Relaxed crystal structures

LuCo2Ge2 (I4/mmm), relaxed in PBE:
{"group": "I4/mmm", "cell": {"a": 3.917, "c": 10.066}, "sites": [["Lu", "2a", 0, 0, 0], ["Co", "4d", 0, 0.5, 0.25], ["Ge", "4e", 0, 0, 0.3742]]}

ZrCo2Ge2 (I4/mmm), relaxed in PBE:
{"group": "I4/mmm", "cell": {"a": 3.82, "c": 10.083}, "sites": [["Zr", "2a", 0, 0, 0], ["Co", "4d", 0, 0.5, 0.25], ["Ge", "4e", 0, 0, 0.3784]]}

HfVGe (I4/mmm), relaxed in PBE:
{"group": "I4/mmm", "cell": {"a": 3.726, "c": 14.42}, "sites": [["V", "4c", 0, 0.5, 0], ["Hf", "4e", 0, 0, 0.3231], ["Ge", "4e", 0, 0, 0.1278]]}

HfTaGe (P4/nmm), relaxed in PBE:
{"group": "P4/nmm", "origin": 2, "cell": {"a": 3.855, "c": 7.478}, "sites": [["Ta", "2a", 0.75, 0.25, 0], ["Hf", "2c", 0.25, 0.25, 0.6379], ["Ge", "2c", 0.25, 0.25, 0.2654]]}

HfTa3Ge2 (P4mm), relaxed in PBE:
{"group": "P4mm", "cell": {"a": 3.817, "c": 7.372}, "sites": [["Ta", "2c", 0.5, 0, 0], ["Hf", "1a", 0, 0, 0.6352], ["Ta", "1b", 0.5, 0.5, 0.3584], ["Ge", "1a", 0, 0, 0.269], ["Ge", "1b", 0.5, 0.5, 0.7273]]}

HfTa2IrGe (P4/nmm), relaxed in PBE:
{"group": "P4/nmm", "origin": 2, "cell": {"a": 3.993, "c": 11.19}, "sites": [["Ir", "2c", 0.25, 0.25, 0.0014], ["Ta", "4f", 0.75, 0.25, 0.1744], ["Hf", "2c", 0.25, 0.25, 0.6011], ["Ge", "2c", 0.25, 0.25, 0.3514]]}

HfTa3Ge (P4/nmm), relaxed in PBE:
{"group": "P4/nmm", "origin": 2, "cell": {"a": 3.905, "c": 12.225}, "sites": [["Ta", "2c", 0.25, 0.25, -0.0048], ["Ta", "4f", 0.75, 0.25, 0.1966], ["Hf", "2c", 0.25, 0.25, 0.5878], ["Ge", "2c", 0.25, 0.25, 0.3604]]}

Hf3Ta3Ge2Si (P4/nmm), relaxed in PBE:
{"group": "P4/nmm", "origin": 2, "cell": {"a": 3.844, "c": 22.323}, "sites": [["Ta", "2a", 0.75, 0.25, 0], ["Ta", "4f", 0.75, 0.25, 0.3323], ["Si", "2c", 0.25, 0.25, 0.0864], ["Hf", "2c", 0.25, 0.25, 0.21], ["Ge", "2c", 0.25, 0.25, 0.4213], ["Hf", "2c", 0.25, 0.25, 0.5462], ["Ge", "2c", 0.25, 0.25, 0.7566], ["Hf", "2c", 0.25, 0.25, 0.8815]]}

HfTa2Ge (I41/amd), relaxed in PBE:
{"group": "I4_1/amd", "origin": 1, "cell": {"a": 3.891, "c": 39.339}, "sites": [["Ta", "8e", 0, 0, 0.0951], ["Ta", "8e", 0, 0, 0.4064], ["Hf", "8e", 0, 0, 0.2224], ["Ge", "8e", 0, 0, 0.2933]]}

HfTaGe (I4/mmm), relaxed in PBE:
{"group": "I4/mmm", "cell": {"a": 3.878, "c": 14.768}, "sites": [["Ta", "4c", 0, 0.5, 0], ["Hf", "4e", 0, 0, 0.3239], ["Ge", "4e", 0, 0, 0.1359]]}
